Relaxed structures: amorphous BYO3 on 4H-SiC

The learned potential PET-MAD made the insulator by melting and quenching. DFT then relaxed each cell, the stacks only partly.

A periodic stack with two interfaces, and hydrogen caps where the channel is cut (B21C120H24O75Si120Y21), relaxed in r2SCAN:
381
Lattice="9.2284 5.328 0 -9.2284 5.328 0 0 0 44.4399" pbc="T T T"
Si -4.585 2.719 -0.003
Si 1.5 2.669 0.026
Si -3.123 5.292 0.013
Si 3.122 5.329 0.043
Si -0.015 5.395 0.029
Si -1.52 7.954 0.031
Si 1.575 8.012 -0.003
Si 4.584 2.713 0.081
C -3.047 1.769 0.538
C 3.055 1.807 0.622
C -1.538 4.448 0.6
C -7.68 4.461 0.597
C 1.531 4.468 0.581
C -3.095 7.093 0.584
C 3.114 7.112 0.604
C -1.562 9.744 0.59
C 0.003 1.751 0.654
C -4.646 4.461 0.669
C 4.614 4.455 0.722
C 0.022 7.133 0.678
Si -3.068 1.771 2.485
Si 0.001 1.766 2.52
Si 3.068 1.776 2.515
Si -7.686 4.445 2.49
Si -4.626 4.444 2.524
Si -1.539 4.439 2.507
Si 1.536 4.446 2.507
Si -3.08 7.099 2.508
Si 0.006 7.112 2.535
Si 3.085 7.108 2.506
Si -1.542 9.763 2.498
Si 4.616 4.445 2.558
C -1.538 0.888 3.142
C 1.538 0.888 3.142
C -6.152 3.552 3.142
C -3.076 3.552 3.142
C 0 3.552 3.142
C 3.076 3.552 3.142
C 6.152 3.552 3.142
C -4.614 6.216 3.142
C -1.538 6.216 3.142
C 1.538 6.216 3.142
C 4.614 6.216 3.142
C 0 8.88 3.142
Si -1.538 0.888 5.036
Si 1.538 0.888 5.036
Si -6.152 3.552 5.036
Si -3.076 3.552 5.036
Si 0 3.552 5.036
Si 3.076 3.552 5.036
Si 6.152 3.552 5.036
Si -4.614 6.216 5.036
Si -1.538 6.216 5.036
Si 1.538 6.216 5.036
Si 4.614 6.216 5.036
Si 0 8.88 5.036
C -3.076 1.776 5.666
C 0 1.776 5.666
C 3.076 1.776 5.666
C -7.69 4.44 5.666
C -4.614 4.44 5.666
C -1.538 4.44 5.666
C 1.538 4.44 5.666
C 4.614 4.44 5.666
C 7.69 4.44 5.666
C -3.076 7.104 5.666
C 0 7.104 5.666
C 3.076 7.104 5.666
Si -3.076 1.776 7.554
Si 0 1.776 7.554
Si 3.076 1.776 7.554
Si -7.69 4.44 7.554
Si -4.614 4.44 7.554
Si -1.538 4.44 7.554
Si 1.538 4.44 7.554
Si 4.614 4.44 7.554
Si 7.69 4.44 7.554
Si -3.076 7.104 7.554
Si 0 7.104 7.554
Si 3.076 7.104 7.554
C 0 0 8.178
C -4.614 2.664 8.178
C -1.538 2.664 8.178
C 1.538 2.664 8.178
C 4.614 2.664 8.178
C -6.152 5.328 8.178
C -3.076 5.328 8.178
C 0 5.328 8.178
C 3.076 5.328 8.178
C 6.152 5.328 8.178
C -1.538 7.992 8.178
C 1.538 7.992 8.178
Si 0 0 10.071
Si -4.614 2.664 10.071
Si -1.538 2.664 10.071
Si 1.538 2.664 10.071
Si 4.614 2.664 10.071
Si -6.152 5.328 10.071
Si -3.076 5.328 10.071
Si 0 5.328 10.071
Si 3.076 5.328 10.071
Si 6.152 5.328 10.071
Si -1.538 7.992 10.071
Si 1.538 7.992 10.071
C -3.076 1.776 10.702
C 0 1.776 10.702
C 3.076 1.776 10.702
C -7.69 4.44 10.702
C -4.614 4.44 10.702
C -1.538 4.44 10.702
C 1.538 4.44 10.702
C 4.614 4.44 10.702
C 7.69 4.44 10.702
C -3.076 7.104 10.702
C 0 7.104 10.702
C 3.076 7.104 10.702
H -3.076 1.776 11.772
H 0 1.776 11.772
H 3.076 1.776 11.772
H -7.69 4.44 11.772
H -4.614 4.44 11.772
H -1.538 4.44 11.772
H 1.538 4.44 11.772
H 4.614 4.44 11.772
H 7.69 4.44 11.772
H -3.076 7.104 11.772
H 0 7.104 11.772
H 3.076 7.104 11.772
H -3.076 1.776 15.632
H 0 1.776 15.632
H 3.076 1.776 15.632
H -7.69 4.44 15.632
H -4.614 4.44 15.632
H -1.538 4.44 15.632
H 1.538 4.44 15.632
H 4.614 4.44 15.632
H 7.69 4.44 15.632
H -3.076 7.104 15.632
H 0 7.104 15.632
H 3.076 7.104 15.632
C -3.076 1.776 16.702
C 0 1.776 16.702
C 3.076 1.776 16.702
C -7.69 4.44 16.702
C -4.614 4.44 16.702
C -1.538 4.44 16.702
C 1.538 4.44 16.702
C 4.614 4.44 16.702
C 7.69 4.44 16.702
C -3.076 7.104 16.702
C 0 7.104 16.702
C 3.076 7.104 16.702
Si 0 0 17.333
Si -4.614 2.664 17.333
Si -1.538 2.664 17.333
Si 1.538 2.664 17.333
Si 4.614 2.664 17.333
Si -6.152 5.328 17.333
Si -3.076 5.328 17.333
Si 0 5.328 17.333
Si 3.076 5.328 17.333
Si 6.152 5.328 17.333
Si -1.538 7.992 17.333
Si 1.538 7.992 17.333
C 0 0 19.227
C -4.614 2.664 19.227
C -1.538 2.664 19.227
C 1.538 2.664 19.227
C 4.614 2.664 19.227
C -6.152 5.328 19.227
C -3.076 5.328 19.227
C 0 5.328 19.227
C 3.076 5.328 19.227
C 6.152 5.328 19.227
C -1.538 7.992 19.227
C 1.538 7.992 19.227
Si -3.076 1.776 19.85
Si 0 1.776 19.85
Si 3.076 1.776 19.85
Si -7.69 4.44 19.85
Si -4.614 4.44 19.85
Si -1.538 4.44 19.85
Si 1.538 4.44 19.85
Si 4.614 4.44 19.85
Si 7.69 4.44 19.85
Si -3.076 7.104 19.85
Si 0 7.104 19.85
Si 3.076 7.104 19.85
C -3.076 1.776 21.738
C 0 1.776 21.738
C 3.076 1.776 21.738
C -7.69 4.44 21.738
C -4.614 4.44 21.738
C -1.538 4.44 21.738
C 1.538 4.44 21.738
C 4.614 4.44 21.738
C 7.69 4.44 21.738
C -3.076 7.104 21.738
C 0 7.104 21.738
C 3.076 7.104 21.738
Si -1.538 0.888 22.368
Si 1.538 0.888 22.368
Si -6.152 3.552 22.368
Si -3.076 3.552 22.368
Si 0 3.552 22.368
Si 3.076 3.552 22.368
Si 6.152 3.552 22.368
Si -4.614 6.216 22.368
Si -1.538 6.216 22.368
Si 1.538 6.216 22.368
Si 4.614 6.216 22.368
Si 0 8.88 22.368
C -1.538 0.888 24.262
C 1.538 0.888 24.262
C -6.152 3.552 24.262
C -3.076 3.552 24.262
C 0 3.552 24.262
C 3.076 3.552 24.262
C 6.152 3.552 24.262
C -4.614 6.216 24.262
C -1.538 6.216 24.262
C 1.538 6.216 24.262
C 4.614 6.216 24.262
C 0 8.88 24.262
Si 3.074 7.105 24.849
Si -3.065 1.78 24.878
Si 0.003 1.78 24.935
Si -4.621 4.438 24.893
Si -1.528 4.441 24.863
Si 1.548 4.431 24.894
Si 4.616 4.425 24.876
Si 7.69 4.439 24.925
Si -6.153 7.093 24.925
Si -3.079 7.1 24.898
Si -0.013 7.11 24.858
Si 1.531 9.77 24.909
C 4.625 4.4 26.746
C -1.501 4.456 26.73
C -0.038 7.118 26.711
C 3.068 7.104 26.705
C -3.05 1.794 26.763
C -4.618 4.415 26.801
C 1.57 4.429 26.798
C -6.153 7.061 26.817
C -3.088 7.073 26.792
C 1.511 9.752 26.812
C 0.005 1.799 26.865
C 7.677 4.441 26.868
Si -3.057 5.288 27.323
Si 3.12 5.332 27.314
Si 6.115 5.348 27.349
Si 0.04 5.362 27.304
Si 1.502 7.952 27.296
Si 4.61 7.958 27.327
Si -1.528 2.726 27.432
Si 0.001 0.023 27.512
Si 1.583 2.656 27.523
Si -6.171 5.274 27.493
Si -4.623 7.94 27.457
Si -1.573 7.956 27.466
O 3.404 5.494 28.945
O 0.164 5.551 28.938
O 1.429 7.646 28.941
O -2.909 5.112 28.977
O 5.872 5.526 29.017
O 4.581 7.667 28.968
O -0.027 0.086 29.145
O 1.741 2.656 29.135
O -1.606 3.075 29.076
O -6.236 5.081 29.1
O -4.585 7.904 29.092
O -1.657 7.903 29.099
B 4.667 6.298 29.478
B 0.848 6.53 29.606
B -1.985 4.262 29.672
Y 7.552 4.45 30.325
Y 3.839 4.005 30.628
Y -7.354 6.318 30.622
Y -3.265 6.636 30.719
Y 2.962 8.175 30.652
O -1.659 4.766 30.875
O 4.478 6.259 30.869
O 1.104 6.471 30.913
O 5.78 3.425 31.403
O 1.512 9.551 31.378
O -5.238 6.054 31.541
O -4.499 3.818 31.76
O 2.463 2.983 31.93
O 7.218 6.032 31.936
O -0.718 8.827 32.046
B 0.482 9.508 32.329
B -5.055 4.941 32.38
Y -0.355 5.673 32.417
O 0.245 3.16 32.575
O 0.248 0.332 32.684
B 1.584 3.634 32.725
B -0.981 0.914 32.769
O 2.934 7.478 32.795
O -2.313 6.58 32.859
Y 5.347 7.187 32.872
O 1.761 4.748 33.46
B -0.74 3.147 33.558
Y -2.679 8.803 33.579
O -5.28 4.991 33.712
O 1.051 8.791 33.672
O -1.314 1.893 33.78
B 2.159 7.856 33.809
O 5.183 5.254 33.864
O -1.232 4.289 34.013
Y -3.196 5.327 34.586
O -0.959 9.543 34.821
O -3.817 2.98 34.88
B 0.375 9.429 34.862
O 2.382 7.383 35.067
O -3.764 7.565 35.147
Y 3.394 5.377 35.172
O 1.24 9.792 35.815
Y -5.76 3.899 35.94
Y -2.349 1.623 36.085
O -0.099 2.261 36.333
O -4.785 5.785 36.309
B -4.412 7.114 36.295
O -2.083 5.422 36.535
O 5.012 5.809 36.729
O 2.434 4.616 36.938
B 0.503 2.2 37.489
O -4.438 7.852 37.454
O -2.641 3.263 37.593
B -2.125 4.539 37.558
O 7.894 5.746 37.704
O -0.249 7.482 37.832
O 2.648 8.623 37.92
Y 0.411 9.539 37.936
O 1.402 1.167 37.976
Y 0.746 5.518 38.009
Y 4.216 4.62 38.31
Y -2.358 7.169 38.334
O 0.271 3.168 38.503
B 7.076 5.374 38.71
O 6.607 4.069 38.759
O -1.612 5.031 38.764
O 2.787 6.422 38.949
B 2.746 7.816 39.01
B 2.162 1.335 39.121
O 2.31 2.609 39.684
Y -2.02 2.981 39.759
B 1.026 3.326 39.791
O -6.477 5.69 39.828
O 6.674 6.164 39.757
O 1.199 4.674 40.044
O -0.144 9.815 40.045
O 2.593 8.25 40.298
O -3.097 7.348 40.377
O 0.059 2.672 40.788
O -3.598 3.909 40.821
O 4.489 4.242 40.888
O -0.124 7.059 40.925
Y -2.085 9.343 40.999
Y -5.036 7.059 41.071
Y 2.033 6.31 41.209
Y -7.704 4.483 41.413
B -3.78 3.975 42.129
B -0.557 6.809 42.139
B 0.073 2.672 42.155
B 4.522 4.418 42.262
O -6.112 5.544 42.747
O -1.169 2.71 42.778
O 1.281 2.697 42.811
O -4.426 2.941 42.816
O 5.853 5.005 42.781
O -3.271 5.106 42.82
O 3.368 5.228 42.827
O -0.059 5.66 42.82
O -1.407 7.737 42.81
O 1.65 7.971 42.825
O -0.108 10.563 42.781
O 4.471 2.996 42.896
Si -1.472 2.661 44.43
Si 6.116 5.282 44.416
Si -6.151 5.377 44.375
Si -0.02 10.628 44.386

A periodic stack with two interfaces, and hydrogen caps where the channel is cut (B21C120H24O75Si120Y21), relaxed in r2SCAN:
381
Lattice="9.2284 5.328 0 -9.2284 5.328 0 0 0 46.4239" pbc="T T T"
Si 6.108 5.236 0.041
Si -3.074 5.348 0.015
Si 9.133 5.375 -0.003
Si -1.533 7.944 0.03
Si 4.604 2.686 0.102
Si -0.072 5.371 0.062
C -4.597 4.409 0.553
C 1.472 4.424 0.585
C -7.704 4.494 0.55
C 4.551 4.454 0.649
C -6.144 7.107 0.626
C 0.023 7.129 0.645
C 3.072 7.112 0.586
C 6.182 7.052 0.574
C -1.571 9.721 0.625
C -0.007 1.791 0.653
C -1.57 4.46 0.665
C -3.093 7.109 0.671
Si 0.002 1.78 2.516
Si 3.075 1.774 2.517
Si -4.61 4.431 2.487
Si -1.544 4.441 2.534
Si 1.521 4.436 2.5
Si 4.601 4.447 2.534
Si -7.69 4.453 2.48
Si -3.078 7.102 2.54
Si 0.009 7.11 2.525
Si 3.075 7.106 2.488
Si 6.16 7.089 2.495
Si -1.543 9.757 2.522
C -1.538 0.888 3.142
C 1.538 0.888 3.142
C -6.152 3.552 3.142
C -3.076 3.552 3.142
C 0 3.552 3.142
C 3.076 3.552 3.142
C 6.152 3.552 3.142
C -4.614 6.216 3.142
C -1.538 6.216 3.142
C 1.538 6.216 3.142
C 4.614 6.216 3.142
C 0 8.88 3.142
Si -1.538 0.888 5.036
Si 1.538 0.888 5.036
Si -6.152 3.552 5.036
Si -3.076 3.552 5.036
Si 0 3.552 5.036
Si 3.076 3.552 5.036
Si 6.152 3.552 5.036
Si -4.614 6.216 5.036
Si -1.538 6.216 5.036
Si 1.538 6.216 5.036
Si 4.614 6.216 5.036
Si 0 8.88 5.036
C -3.076 1.776 5.666
C 0 1.776 5.666
C 3.076 1.776 5.666
C -7.69 4.44 5.666
C -4.614 4.44 5.666
C -1.538 4.44 5.666
C 1.538 4.44 5.666
C 4.614 4.44 5.666
C 7.69 4.44 5.666
C -3.076 7.104 5.666
C 0 7.104 5.666
C 3.076 7.104 5.666
Si -3.076 1.776 7.554
Si 0 1.776 7.554
Si 3.076 1.776 7.554
Si -7.69 4.44 7.554
Si -4.614 4.44 7.554
Si -1.538 4.44 7.554
Si 1.538 4.44 7.554
Si 4.614 4.44 7.554
Si 7.69 4.44 7.554
Si -3.076 7.104 7.554
Si 0 7.104 7.554
Si 3.076 7.104 7.554
C 0 0 8.178
C -4.614 2.664 8.178
C -1.538 2.664 8.178
C 1.538 2.664 8.178
C 4.614 2.664 8.178
C -6.152 5.328 8.178
C -3.076 5.328 8.178
C 0 5.328 8.178
C 3.076 5.328 8.178
C 6.152 5.328 8.178
C -1.538 7.992 8.178
C 1.538 7.992 8.178
Si 0 0 10.071
Si -4.614 2.664 10.071
Si -1.538 2.664 10.071
Si 1.538 2.664 10.071
Si 4.614 2.664 10.071
Si -6.152 5.328 10.071
Si -3.076 5.328 10.071
Si 0 5.328 10.071
Si 3.076 5.328 10.071
Si 6.152 5.328 10.071
Si -1.538 7.992 10.071
Si 1.538 7.992 10.071
C -3.076 1.776 10.702
C 0 1.776 10.702
C 3.076 1.776 10.702
C -7.69 4.44 10.702
C -4.614 4.44 10.702
C -1.538 4.44 10.702
C 1.538 4.44 10.702
C 4.614 4.44 10.702
C 7.69 4.44 10.702
C -3.076 7.104 10.702
C 0 7.104 10.702
C 3.076 7.104 10.702
H -3.076 1.776 11.772
H 0 1.776 11.772
H 3.076 1.776 11.772
H -7.69 4.44 11.772
H -4.614 4.44 11.772
H -1.538 4.44 11.772
H 1.538 4.44 11.772
H 4.614 4.44 11.772
H 7.69 4.44 11.772
H -3.076 7.104 11.772
H 0 7.104 11.772
H 3.076 7.104 11.772
H -3.076 1.776 15.632
H 0 1.776 15.632
H 3.076 1.776 15.632
H -7.69 4.44 15.632
H -4.614 4.44 15.632
H -1.538 4.44 15.632
H 1.538 4.44 15.632
H 4.614 4.44 15.632
H 7.69 4.44 15.632
H -3.076 7.104 15.632
H 0 7.104 15.632
H 3.076 7.104 15.632
C -3.076 1.776 16.702
C 0 1.776 16.702
C 3.076 1.776 16.702
C -7.69 4.44 16.702
C -4.614 4.44 16.702
C -1.538 4.44 16.702
C 1.538 4.44 16.702
C 4.614 4.44 16.702
C 7.69 4.44 16.702
C -3.076 7.104 16.702
C 0 7.104 16.702
C 3.076 7.104 16.702
Si 0 0 17.333
Si -4.614 2.664 17.333
Si -1.538 2.664 17.333
Si 1.538 2.664 17.333
Si 4.614 2.664 17.333
Si -6.152 5.328 17.333
Si -3.076 5.328 17.333
Si 0 5.328 17.333
Si 3.076 5.328 17.333
Si 6.152 5.328 17.333
Si -1.538 7.992 17.333
Si 1.538 7.992 17.333
C 0 0 19.227
C -4.614 2.664 19.227
C -1.538 2.664 19.227
C 1.538 2.664 19.227
C 4.614 2.664 19.227
C -6.152 5.328 19.227
C -3.076 5.328 19.227
C 0 5.328 19.227
C 3.076 5.328 19.227
C 6.152 5.328 19.227
C -1.538 7.992 19.227
C 1.538 7.992 19.227
Si -3.076 1.776 19.85
Si 0 1.776 19.85
Si 3.076 1.776 19.85
Si -7.69 4.44 19.85
Si -4.614 4.44 19.85
Si -1.538 4.44 19.85
Si 1.538 4.44 19.85
Si 4.614 4.44 19.85
Si 7.69 4.44 19.85
Si -3.076 7.104 19.85
Si 0 7.104 19.85
Si 3.076 7.104 19.85
C -3.076 1.776 21.738
C 0 1.776 21.738
C 3.076 1.776 21.738
C -7.69 4.44 21.738
C -4.614 4.44 21.738
C -1.538 4.44 21.738
C 1.538 4.44 21.738
C 4.614 4.44 21.738
C 7.69 4.44 21.738
C -3.076 7.104 21.738
C 0 7.104 21.738
C 3.076 7.104 21.738
Si -1.538 0.888 22.369
Si 1.538 0.888 22.369
Si -6.152 3.552 22.369
Si -3.076 3.552 22.369
Si 0 3.552 22.369
Si 3.076 3.552 22.369
Si 6.152 3.552 22.369
Si -4.614 6.216 22.369
Si -1.538 6.216 22.369
Si 1.538 6.216 22.369
Si 4.614 6.216 22.369
Si 0 8.88 22.369
C -1.538 0.888 24.262
C 1.538 0.888 24.262
C -6.152 3.552 24.262
C -3.076 3.552 24.262
C 0 3.552 24.262
C 3.076 3.552 24.262
C 6.152 3.552 24.262
C -4.614 6.216 24.262
C -1.538 6.216 24.262
C 1.538 6.216 24.262
C 4.614 6.216 24.262
C 0 8.88 24.262
Si -1.537 4.439 24.834
Si -3.074 1.775 24.897
Si 0.005 1.772 24.91
Si 3.086 1.782 24.918
Si -7.69 4.443 24.915
Si -4.61 4.434 24.908
Si 1.539 4.434 24.894
Si 4.605 4.439 24.919
Si 7.699 4.445 24.889
Si -3.077 7.095 24.868
Si 0.005 7.101 24.887
Si 3.075 7.107 24.918
C -1.524 4.44 26.661
C -3.056 7.077 26.735
C -3.052 1.772 26.789
C 0.018 1.777 26.828
C -4.585 4.424 26.805
C 1.534 4.428 26.781
C 4.595 4.438 26.84
C -7.681 4.456 26.812
C -6.11 7.119 26.832
C 0.007 7.093 26.791
C 3.07 7.114 26.815
C -1.518 9.77 26.773
Si -1.522 2.714 27.328
Si -0.018 5.296 27.333
Si -1.539 7.986 27.298
Si -6.106 5.325 27.434
Si -3.025 5.295 27.362
Si 6.156 5.313 27.407
Si -4.534 7.978 27.434
Si 1.569 2.67 27.461
Si -9.218 5.328 27.476
Si 3.024 5.34 27.465
Si 1.523 8.013 27.45
Si 4.636 7.971 27.462
O -1.534 3.015 28.995
O -0.24 5.085 28.979
O -2.701 5.193 28.979
O 6.21 5.253 29.017
O -6.063 5.377 29.04
O -1.672 7.998 28.969
O 1.586 2.676 29.113
O 2.752 5.404 29.084
O 4.665 7.845 29.078
O -4.14 7.909 29.08
O 1.396 8.043 29.083
O -0.014 0.045 29.161
B -1.539 4.512 29.462
B -2.896 7.913 29.671
Y -2.079 1.231 30.279
Y -7.406 6.147 30.392
Y 3.075 7.236 30.356
Y 1.299 4.427 30.624
Y -0.204 8.634 30.754
O -1.416 4.553 30.907
O -2.652 7.862 31.004
O 0.886 6.606 31.373
O 2.087 9.316 31.446
O 3.25 5.061 31.714
O 8.164 5.227 31.735
O 5.282 6.281 31.713
O -2.838 2.947 31.808
B -2.423 4.275 31.811
O 1.102 2.557 31.856
B 4.515 5.111 32.136
O -6.037 6.91 32.227
O 3.972 8.19 32.353
B -6.378 3.733 32.545
B 5.326 7.543 32.527
Y -3.927 7.341 32.646
O -2.911 5.168 32.72
B 0.328 6.643 32.656
B 2.033 2.142 32.764
O 5.24 4.256 32.927
O -0.017 7.932 33.073
O 0.039 5.53 33.364
Y 7.192 5.507 33.607
O -6.629 4.094 33.816
O 5.67 7.233 33.876
O 1.855 2.171 34.121
O -2.861 7.239 34.604
O 0.256 0.462 34.714
Y -1.65 5.367 34.656
B 1.323 1.258 35.005
Y 0.715 8.888 35.002
Y 4.078 8.276 35.107
O -1.698 9.31 35.086
B -1.924 7.995 35.271
O 2.112 7.153 35.512
O -3.397 4.067 35.944
O -0.972 7.296 36.023
O 1.982 1.237 36.239
O -6.683 4.252 36.493
O -1.254 4.63 36.723
B 2.478 6.926 36.82
B -6.537 5.557 36.86
B -2.479 4.047 36.969
O 3.816 7.229 37.118
O 1.601 6.556 37.804
O -5.677 5.85 37.9
Y -0.611 6.313 38.083
O -2.763 3.56 38.217
Y -4.984 3.426 38.65
O -2.561 7.011 39.188
O 0.209 4.426 39.28
B 1.155 3.415 39.416
O 0.737 2.12 39.568
O 2.477 3.729 39.608
Y -6.247 6.808 39.729
Y -1.431 2.982 40.093
O -6.289 4.556 40.094
Y 1.902 5.957 40.083
O 3.787 7.02 40.133
O 0.065 7.201 40.054
O 7.614 4.965 40.237
B -3.058 6.287 40.2
O -3.562 2.943 40.58
O -2.191 5.282 40.733
O -4.187 6.563 40.904
B 4.836 7.271 40.987
Y -1.424 8.299 41.041
B 8.267 5.47 41.307
B -6.418 4.611 41.429
O -1.159 1.429 41.774
B -1.539 5.208 41.956
O -6.486 5.918 42.021
O -0.807 4.111 42.149
O -0.217 9.894 42.076
O 1.878 5.595 42.221
O 4.994 6.661 42.206
O 2.678 8.896 42.278
O -1.716 6.29 42.827
O -3.429 8.631 42.855
Y -4.518 6.498 43.221
Y 3.096 7.007 43.388
Y -2.437 1.437 43.578
Y 0.957 4.236 43.568
Y -7.877 4.85 43.657
B 5.577 3.705 44.102
B -1.598 6.293 44.33
O 6.017 4.895 44.745
O -5.941 5.478 44.735
O 4.796 7.714 44.73
O 1.601 8.162 44.738
O 1.577 2.539 44.751
O -1.453 2.835 44.809
O 4.736 2.819 44.843
O 2.796 5.283 44.779
O -0.38 5.537 44.808
O 8.874 5.464 44.821
O -2.888 5.598 44.764
O -1.565 7.648 44.821
Si 4.652 7.93 46.341
Si 1.53 2.618 46.373
Si -1.508 2.7 46.418
Si 2.991 5.326 46.395
Si -6.103 5.355 46.372
Si 1.547 8.036 46.373
